Relaxed structures from a DFT study of P on Ge's site at the perfect screw dislocation in Ge (Fd-3m)

They can include metastable forms and reference structures, such as a clean host or a free molecule. Learned potentials proposed many of the starting structures, and made any amorphous part.

The defect in the dipole's cell (Ge575P, charge +1), relaxed in r2SCAN:
576
Lattice="21.2816 -19.7002 2.0054 20.7081 19.7002 -2.014 0 0 16.0607" pbc="T T T"
Ge 30.173 10.252 -1.004
Ge 27.84 9.478 -0.774
Ge 13.866 6.905 -0.66
Ge 13.871 9.365 -0.725
Ge 25.523 6.195 -0.563
Ge 16.189 10.206 -0.583
Ge 23.176 10.286 -0.567
Ge 25.488 13.589 -0.606
Ge 18.554 6.139 -0.488
Ge 20.868 6.983 -0.478
Ge 20.858 9.443 -0.522
Ge 16.189 12.666 -0.548
Ge 23.167 12.748 -0.514
Ge 18.503 13.506 -0.471
Ge 18.587 3.681 -0.342
Ge 18.479 15.964 -0.333
Ge 20.783 16.822 -0.312
Ge 20.716 19.277 -0.053
Ge 14.191 -0.473 0.05
Ge 16.448 0.381 -0.032
Ge 40.812 0.406 0.006
Ge 5.837 0.472 0.085
Ge 30.133 0.533 0.296
Ge 25.747 -3.664 0.411
Ge 14.115 -2.938 0.374
Ge 5.714 2.921 0.374
Ge 36.065 3.606 0.4
Ge 33.731 2.752 0.526
Ge 28.067 -2.822 0.566
Ge 8.047 3.671 0.629
Ge 11.827 -6.295 0.748
Ge 11.836 -3.875 0.668
Ge 8.045 6.151 0.732
Ge 30.462 -6.965 0.87
Ge 31.351 6.97 0.877
Ge 10.359 9.422 1.008
Ge 31.359 9.432 0.951
Ge 9.473 -6.987 1.084
Ge 10.36 6.954 1.089
Ge 32.769 -6.147 1.22
Ge 29.002 6.262 1.204
Ge 12.693 10.202 1.231
Ge 32.777 -3.657 1.346
Ge 28.992 3.835 1.278
Ge 26.678 10.288 1.285
Ge 26.675 12.757 1.348
Ge 7.064 -2.775 1.44
Ge 12.753 2.799 1.404
Ge 15.05 6.109 1.397
Ge 17.362 9.402 1.441
Ge 24.351 9.472 1.423
Ge 15.013 13.482 1.447
Ge 22.042 6.169 1.537
Ge 17.371 6.943 1.492
Ge 24.358 7.012 1.456
Ge 19.679 10.243 1.485
Ge 19.669 12.702 1.531
Ge 21.983 13.546 1.52
Ge 4.749 -3.642 1.564
Ge 35.117 -2.942 1.597
Ge 26.709 2.918 1.583
Ge 15.071 3.647 1.551
Ge 10.754 -0.567 1.674
Ge 19.762 2.858 1.701
Ge 22.068 3.709 1.677
Ge 21.949 16.003 1.665
Ge 34.973 -0.501 1.901
Ge 26.665 0.455 1.9
Ge 17.542 -0.452 2.037
Ge 24.397 -0.397 1.984
Ge 2.29 0.439 1.989
Ge 12.971 0.37 1.964
Ge 19.844 0.404 1.982
Ge 37.295 0.378 1.983
Ge 6.972 -0.34 2.116
Ge 20.04 -16.839 2.276
Ge 22.346 -15.984 2.298
Ge 22.235 -3.699 2.303
Ge 17.595 -2.909 2.279
Ge 24.541 -2.843 2.348
Ge 22.321 -13.526 2.434
Ge 19.954 -7.003 2.439
Ge 22.269 -6.157 2.45
Ge 15.287 -3.755 2.384
Ge 37.255 2.823 2.359
Ge 4.544 3.74 2.388
Ge 17.651 -12.773 2.477
Ge 24.636 -12.685 2.511
Ge 17.644 -10.309 2.528
Ge 24.633 -10.224 2.545
Ge 19.964 -9.464 2.484
Ge 15.301 -6.212 2.524
Ge 15.326 -13.618 2.569
Ge 26.954 -6.923 2.622
Ge 10.625 -2.893 2.615
Ge 12.985 -9.497 2.736
Ge 26.95 -9.381 2.686
Ge 12.988 -7.046 2.742
Ge 29.311 -3.658 2.7
Ge 32.539 3.639 2.669
Ge 29.293 -6.131 2.817
Ge 9.2 3.008 2.764
Ge 32.545 6.111 2.804
Ge 9.102 0.598 3.048
Ge 30.114 0.582 2.965
Ge 30.176 10.265 3.017
Ge 33.978 -7.04 3.229
Ge 8.299 -6.13 3.163
Ge 30.193 2.997 3.211
Ge 11.548 6.115 3.169
Ge 8.315 -3.655 3.283
Ge 11.552 3.644 3.315
Ge 27.849 7.009 3.279
Ge 13.862 9.404 3.294
Ge 27.848 9.473 3.268
Ge 31.616 -2.89 3.379
Ge 13.87 6.936 3.361
Ge 16.189 10.213 3.433
Ge 23.172 10.277 3.446
Ge 25.484 13.577 3.396
Ge 18.546 6.132 3.524
Ge 25.525 6.199 3.459
Ge 20.863 6.977 3.533
Ge 20.854 9.436 3.489
Ge 16.181 12.672 3.467
Ge 23.165 12.737 3.498
Ge 18.496 13.515 3.546
Ge 36.289 -3.762 3.601
Ge 3.544 -2.838 3.633
Ge 16.263 2.821 3.618
Ge 25.543 3.742 3.587
Ge 38.593 -2.913 3.698
Ge 23.239 2.893 3.705
Ge 18.576 3.672 3.668
Ge 18.472 15.975 3.688
Ge 20.777 16.827 3.71
Ge 38.528 -0.456 3.939
Ge 27.973 -0.351 3.869
Ge 3.377 -0.394 3.987
Ge 21.014 -0.421 4.017
Ge 16.31 0.373 3.989
Ge 23.301 0.439 3.982
Ge 33.966 0.371 4.031
Ge 40.831 0.402 3.989
Ge 20.688 19.28 3.99
Ge 13.991 -0.489 4.099
Ge 5.635 0.459 4.068
Ge 23.521 -16.808 4.277
Ge 18.862 -16.027 4.318
Ge 18.764 -3.731 4.303
Ge 21.07 -2.876 4.279
Ge 31.758 -0.576 4.334
Ge 18.79 -6.189 4.44
Ge 25.739 -3.645 4.422
Ge 14.112 -2.938 4.388
Ge 5.711 2.922 4.392
Ge 36.068 3.647 4.431
Ge 18.832 -13.567 4.463
Ge 25.807 -13.503 4.521
Ge 21.149 -12.721 4.452
Ge 21.14 -10.261 4.495
Ge 23.459 -9.418 4.536
Ge 16.475 -7.03 4.518
Ge 23.451 -6.956 4.484
Ge 28.056 -2.783 4.544
Ge 14.165 -12.789 4.626
Ge 16.479 -9.49 4.553
Ge 25.771 -6.111 4.582
Ge 11.78 -3.688 4.644
Ge 33.75 2.801 4.576
Ge 28.128 -12.688 4.695
Ge 14.164 -10.332 4.692
Ge 28.128 -10.231 4.71
Ge 11.782 -6.167 4.749
Ge 7.991 3.859 4.686
Ge 8 6.278 4.763
Ge 30.465 -6.99 4.893
Ge 31.357 6.951 4.882
Ge 30.457 -9.451 4.965
Ge 10.364 9.426 5.027
Ge 31.357 9.419 4.96
Ge 9.467 -6.968 5.11
Ge 10.355 6.965 5.1
Ge 32.82 -6.302 5.231
Ge 29.044 6.149 5.241
Ge 32.835 -3.885 5.312
Ge 29.04 3.669 5.344
Ge 12.692 10.206 5.283
Ge 26.661 10.31 5.295
Ge 7.074 -2.817 5.42
Ge 15.048 6.096 5.411
Ge 24.345 9.471 5.438
Ge 26.659 12.767 5.365
Ge 12.763 2.761 5.452
Ge 22.035 6.172 5.55
Ge 17.369 6.937 5.508
Ge 24.349 7.011 5.472
Ge 17.363 9.399 5.456
Ge 19.682 10.241 5.498
Ge 19.673 12.703 5.541
Ge 15.016 13.48 5.473
Ge 21.99 13.549 5.531
Ge 4.755 -3.663 5.564
Ge 35.111 -2.942 5.606
Ge 26.709 2.92 5.604
Ge 15.079 3.627 5.57
Ge 9.07 0.55 5.691
Ge 19.754 2.86 5.711
Ge 22.06 3.714 5.686
Ge 21.961 16.01 5.676
Ge 35.192 -0.481 5.936
Ge 26.832 0.473 5.893
Ge 17.54 -0.455 5.999
Ge 6.854 -0.389 5.981
Ge 24.514 -0.391 6.002
Ge 19.824 0.404 5.966
Ge 37.446 0.377 6.013
Ge 12.854 0.326 6.128
Ge 2.283 0.436 6.057
Ge 20.045 -16.845 6.285
Ge 22.352 -15.994 6.307
Ge 22.245 -3.689 6.322
Ge 17.587 -2.91 6.284
Ge 22.326 -13.534 6.447
Ge 15.283 -3.76 6.401
Ge 24.557 -2.836 6.374
Ge 37.279 2.822 6.362
Ge 4.54 3.74 6.401
Ge 17.659 -12.754 6.496
Ge 24.641 -12.693 6.525
Ge 17.651 -10.294 6.546
Ge 19.969 -9.453 6.503
Ge 19.959 -6.994 6.459
Ge 15.301 -6.218 6.53
Ge 22.275 -6.149 6.467
Ge 15.341 -13.593 6.598
Ge 24.631 -10.234 6.559
Ge 26.947 -6.954 6.628
Ge 9.201 2.874 6.632
Ge 12.98 -9.497 6.719
Ge 26.957 -9.42 6.693
Ge 12.979 -7.036 6.705
Ge 29.269 -3.668 6.677
Ge 32.509 3.642 6.71
Ge 29.271 -6.138 6.822
Ge 10.627 -3.021 6.778
Ge 32.526 6.117 6.83
Ge 31.72 -0.62 6.957
Ge 30.173 10.251 7.026
Ge 10.725 -0.612 7.062
Ge 8.279 -6.127 7.188
Ge 31.619 -3.031 7.229
Ge 11.529 6.109 7.178
Ge 27.835 7.028 7.248
Ge 33.979 -7.038 7.3
Ge 8.276 -3.657 7.332
Ge 11.512 3.635 7.299
Ge 13.87 9.367 7.311
Ge 27.839 9.479 7.254
Ge 30.2 2.881 7.374
Ge 13.865 6.907 7.374
Ge 16.189 10.204 7.448
Ge 25.489 13.587 7.423
Ge 18.555 6.139 7.541
Ge 25.523 6.195 7.468
Ge 20.858 9.443 7.507
Ge 23.176 10.285 7.463
Ge 16.189 12.664 7.483
Ge 23.167 12.747 7.516
Ge 36.282 -3.763 7.605
Ge 3.567 -2.841 7.638
Ge 16.282 2.828 7.643
Ge 25.534 3.739 7.608
Ge 20.869 6.982 7.552
Ge 18.502 13.507 7.561
Ge 38.584 -2.911 7.725
Ge 23.227 2.894 7.712
Ge 18.588 3.681 7.687
Ge 18.478 15.966 7.698
Ge 20.783 16.822 7.72
Ge 33.847 0.326 7.88
Ge 38.529 -0.459 8.01
Ge 3.515 -0.393 8.01
Ge 20.981 -0.421 8.008
Ge 27.845 -0.392 8.029
Ge 16.451 0.381 7.997
Ge 23.281 0.437 7.954
Ge 40.811 0.406 8.039
Ge 20.712 19.277 7.982
Ge 14.192 -0.473 8.079
Ge 5.835 0.472 8.116
Ge 23.513 -16.806 8.303
Ge 18.874 -16.02 8.329
Ge 18.755 -3.725 8.315
Ge 21.061 -2.874 8.29
Ge 30.061 0.554 8.302
Ge 25.747 -3.666 8.44
Ge 14.116 -2.938 8.404
Ge 5.713 2.921 8.405
Ge 36.075 3.628 8.429
Ge 18.841 -13.563 8.474
Ge 25.808 -13.502 8.546
Ge 21.154 -12.72 8.463
Ge 21.143 -10.261 8.508
Ge 16.466 -7.029 8.535
Ge 23.449 -6.962 8.499
Ge 18.782 -6.185 8.455
Ge 14.15 -12.773 8.645
Ge 16.474 -9.488 8.569
Ge 23.46 -9.421 8.55
Ge 25.769 -6.128 8.593
Ge 28.065 -2.819 8.583
Ge 33.761 2.76 8.553
Ge 14.147 -10.304 8.707
Ge 11.837 -3.875 8.698
Ge 8.046 3.671 8.661
Ge 28.122 -12.667 8.762
Ge 28.123 -10.213 8.755
Ge 11.827 -6.295 8.777
Ge 8.045 6.151 8.763
Ge 30.46 -6.976 8.9
Ge 31.351 6.973 8.907
Ge 30.46 -9.443 8.982
Ge 10.359 9.421 9.041
Ge 31.36 9.434 8.982
Ge 9.473 -6.987 9.114
Ge 10.36 6.953 9.122
Ge 28.998 6.28 9.243
Ge 32.775 -6.181 9.258
Ge 32.785 -3.707 9.346
Ge 28.985 3.861 9.319
Ge 12.693 10.201 9.273
Ge 26.678 10.287 9.315
Ge 12.754 2.799 9.435
Ge 15.051 6.109 9.429
Ge 26.676 12.756 9.378
Ge 7.064 -2.775 9.47
Ge 17.372 6.942 9.523
Ge 24.357 7.012 9.487
Ge 17.363 9.402 9.473
Ge 24.351 9.472 9.453
Ge 19.68 10.243 9.515
Ge 15.014 13.479 9.478
Ge 21.983 13.545 9.55
Ge 4.75 -3.643 9.594
Ge 35.109 -2.943 9.621
Ge 26.707 2.923 9.616
Ge 15.072 3.646 9.581
Ge 22.042 6.169 9.568
Ge 19.67 12.701 9.561
Ge 10.755 -0.567 9.704
Ge 19.761 2.858 9.732
Ge 22.067 3.708 9.707
Ge 21.95 16.003 9.696
Ge 34.981 -0.495 9.904
Ge 26.628 0.46 9.939
Ge 24.372 -0.397 10.022
Ge 2.288 0.439 10.023
Ge 12.973 0.37 9.994
Ge 19.844 0.404 10.013
Ge 37.3 0.379 10.022
Ge 17.543 -0.452 10.067
Ge 6.972 -0.341 10.146
Ge 20.04 -16.839 10.306
Ge 22.346 -15.984 10.328
Ge 22.234 -3.698 10.333
Ge 17.595 -2.909 10.309
Ge 15.288 -3.754 10.414
Ge 24.539 -2.842 10.376
Ge 37.257 2.828 10.386
Ge 4.544 3.741 10.419
Ge 22.32 -13.525 10.464
Ge 17.658 -12.764 10.507
Ge 24.635 -12.685 10.541
Ge 19.966 -9.46 10.515
Ge 19.955 -7 10.47
Ge 22.269 -6.156 10.48
Ge 15.337 -13.604 10.599
Ge 17.648 -10.302 10.559
Ge 24.632 -10.225 10.575
Ge 15.302 -6.211 10.554
Ge 10.626 -2.893 10.645
Ge 26.949 -9.382 10.716
Ge 26.952 -6.924 10.65
Ge 29.302 -3.661 10.717
Ge 32.545 3.643 10.685
Ge 12.986 -9.496 10.766
Ge 12.989 -7.045 10.772
Ge 29.29 -6.134 10.843
Ge 9.2 3.008 10.794
Ge 32.546 6.113 10.832
Ge 30.079 0.599 10.949
Ge 30.175 10.267 11.047
Ge 9.103 0.597 11.078
Ge 8.3 -6.131 11.193
Ge 30.196 3.006 11.238
Ge 11.549 6.115 11.2
Ge 33.976 -7.041 11.275
Ge 8.316 -3.656 11.313
Ge 11.553 3.643 11.345
Ge 27.846 7.017 11.316
Ge 13.864 9.402 11.33
Ge 27.846 9.478 11.303
Ge 31.615 -2.919 11.374
Ge 13.872 6.934 11.394
Ge 25.485 13.576 11.426
Ge 25.523 6.202 11.492
Ge 20.855 9.435 11.52
Ge 16.19 10.213 11.464
Ge 23.173 10.277 11.477
Ge 16.183 12.673 11.498
Ge 23.166 12.737 11.528
Ge 36.288 -3.765 11.619
Ge 16.264 2.819 11.648
Ge 25.541 3.743 11.62
Ge 18.547 6.131 11.555
Ge 20.863 6.976 11.563
Ge 18.497 13.515 11.577
Ge 38.591 -2.912 11.728
Ge 3.546 -2.839 11.663
Ge 23.237 2.894 11.738
Ge 18.576 3.671 11.699
Ge 18.472 15.975 11.717
Ge 20.777 16.827 11.74
Ge 27.962 -0.342 11.89
Ge 38.522 -0.455 11.976
Ge 3.378 -0.394 12.017
Ge 16.31 0.372 12.02
Ge 23.292 0.44 12.023
Ge 40.828 0.403 12.027
Ge 20.692 19.28 12.022
Ge 13.991 -0.489 12.13
Ge 21.008 -0.42 12.053
Ge 33.98 0.391 12.052
Ge 5.636 0.459 12.098
Ge 31.776 -0.589 12.243
Ge 23.521 -16.807 12.308
Ge 18.864 -16.026 12.349
Ge 18.764 -3.73 12.334
Ge 21.07 -2.876 12.31
Ge 14.113 -2.938 12.419
Ge 5.712 2.922 12.422
Ge 18.834 -13.565 12.493
Ge 21.151 -12.72 12.483
Ge 21.141 -10.258 12.526
Ge 16.476 -7.028 12.549
Ge 23.452 -6.953 12.515
Ge 18.79 -6.188 12.471
Ge 25.738 -3.64 12.45
Ge 36.073 3.651 12.458
Ge 25.807 -13.501 12.552
Ge 16.48 -9.488 12.583
Ge 23.46 -9.416 12.567
Ge 25.773 -6.107 12.61
Ge 28.053 -2.771 12.559
Ge 33.752 2.817 12.599
Ge 14.166 -12.786 12.655
Ge 28.128 -12.686 12.727
Ge 14.165 -10.33 12.723
Ge 28.129 -10.227 12.74
Ge 11.78 -3.688 12.675
Ge 7.991 3.86 12.716
Ge 11.782 -6.167 12.779
Ge 8.001 6.28 12.794
Ge 30.465 -6.984 12.922
Ge 31.356 6.953 12.909
Ge 30.458 -9.446 12.997
Ge 31.356 9.42 12.99
Ge 9.467 -6.967 13.141
Ge 10.356 6.968 13.13
Ge 10.364 9.429 13.057
Ge 32.812 -6.278 13.273
Ge 32.826 -3.847 13.344
Ge 29.045 6.148 13.274
Ge 12.691 10.215 13.313
Ge 26.66 10.313 13.33
Ge 29.046 3.664 13.37
Ge 15.05 6.092 13.441
Ge 26.659 12.769 13.398
Ge 7.075 -2.817 13.451
Ge 12.764 2.76 13.482
Ge 17.37 6.936 13.539
Ge 24.348 7.012 13.504
Ge 17.364 9.399 13.486
Ge 24.345 9.472 13.47
Ge 19.683 10.241 13.528
Ge 15.016 13.483 13.503
Ge 4.756 -3.663 13.595
Ge 35.116 -2.951 13.629
Ge 26.713 2.92 13.634
Ge 15.08 3.624 13.6
Ge 22.034 6.173 13.581
Ge 19.675 12.702 13.571
Ge 21.991 13.549 13.561
Ge 9.071 0.55 13.72
Ge 19.754 2.859 13.743
Ge 22.059 3.714 13.718
Ge 21.962 16.009 13.705
Ge 26.842 0.472 13.925
Ge 17.537 -0.455 14.033
Ge 35.172 -0.497 13.955
Ge 6.856 -0.389 14.01
Ge 24.519 -0.389 14.037
Ge 19.82 0.404 14.002
Ge 2.286 0.437 14.088
Ge 37.43 0.377 14.054
Ge 12.854 0.325 14.159
Ge 20.046 -16.842 14.316
Ge 22.353 -15.992 14.339
Ge 17.587 -2.91 14.315
Ge 15.283 -3.76 14.432
Ge 22.246 -3.688 14.354
Ge 24.559 -2.835 14.405
Ge 37.275 2.821 14.392
Ge 4.541 3.742 14.431
Ge 22.328 -13.531 14.478
Ge 17.66 -12.753 14.526
Ge 19.969 -9.452 14.534
Ge 19.96 -6.993 14.49
Ge 22.276 -6.148 14.498
Ge 15.341 -13.589 14.626
Ge 24.645 -12.686 14.556
Ge 17.651 -10.293 14.577
Ge 24.637 -10.225 14.589
Ge 15.301 -6.218 14.561
Ge 12.979 -9.496 14.75
Ge 26.965 -9.404 14.723
Ge 12.979 -7.036 14.736
Ge 26.959 -6.933 14.659
Ge 29.267 -3.624 14.7
Ge 9.201 2.874 14.661
Ge 32.517 3.652 14.73
Ge 10.627 -3.021 14.809
Ge 29.29 -6.109 14.851
Ge 32.527 6.125 14.858
P 31.742 -0.592 15.009
Ge 10.725 -0.612 15.093
Ge 8.278 -6.126 15.219
Ge 11.529 6.109 15.207
Ge 33.975 -7.025 15.334
Ge 31.622 -2.949 15.271
Ge 11.512 3.635 15.329
Ge 27.836 7.026 15.279
Ge 8.276 -3.657 15.363
Ge 30.225 2.863 15.388
Ge 36.281 -3.76 15.639
Ge 25.535 3.738 15.636
Ge 3.567 -2.841 15.668
Ge 16.282 2.828 15.674
Ge 23.228 2.893 15.743
Ge 38.585 -2.911 15.754
Ge 33.827 0.301 15.906
Ge 38.53 -0.459 16.041
Ge 3.518 -0.393 16.038
Ge 20.984 -0.421 16.041
Ge 27.895 -0.399 16.045
Ge 23.285 0.437 15.986
Ge 23.515 -16.805 16.334
Ge 18.756 -3.725 16.346
Ge 21.062 -2.875 16.321
Ge 18.873 -16.022 16.361
Ge 18.839 -13.564 16.505
Ge 21.154 -12.72 16.494
Ge 21.143 -10.262 16.538
Ge 23.452 -6.96 16.53
Ge 18.782 -6.185 16.486
Ge 25.81 -13.499 16.576
Ge 16.474 -9.488 16.6
Ge 23.461 -9.419 16.581
Ge 16.466 -7.028 16.566
Ge 25.773 -6.125 16.626
Ge 14.151 -12.772 16.674
Ge 14.147 -10.303 16.737
Ge 28.123 -12.662 16.792
Ge 28.126 -10.207 16.785
Ge 30.463 -9.435 17.01
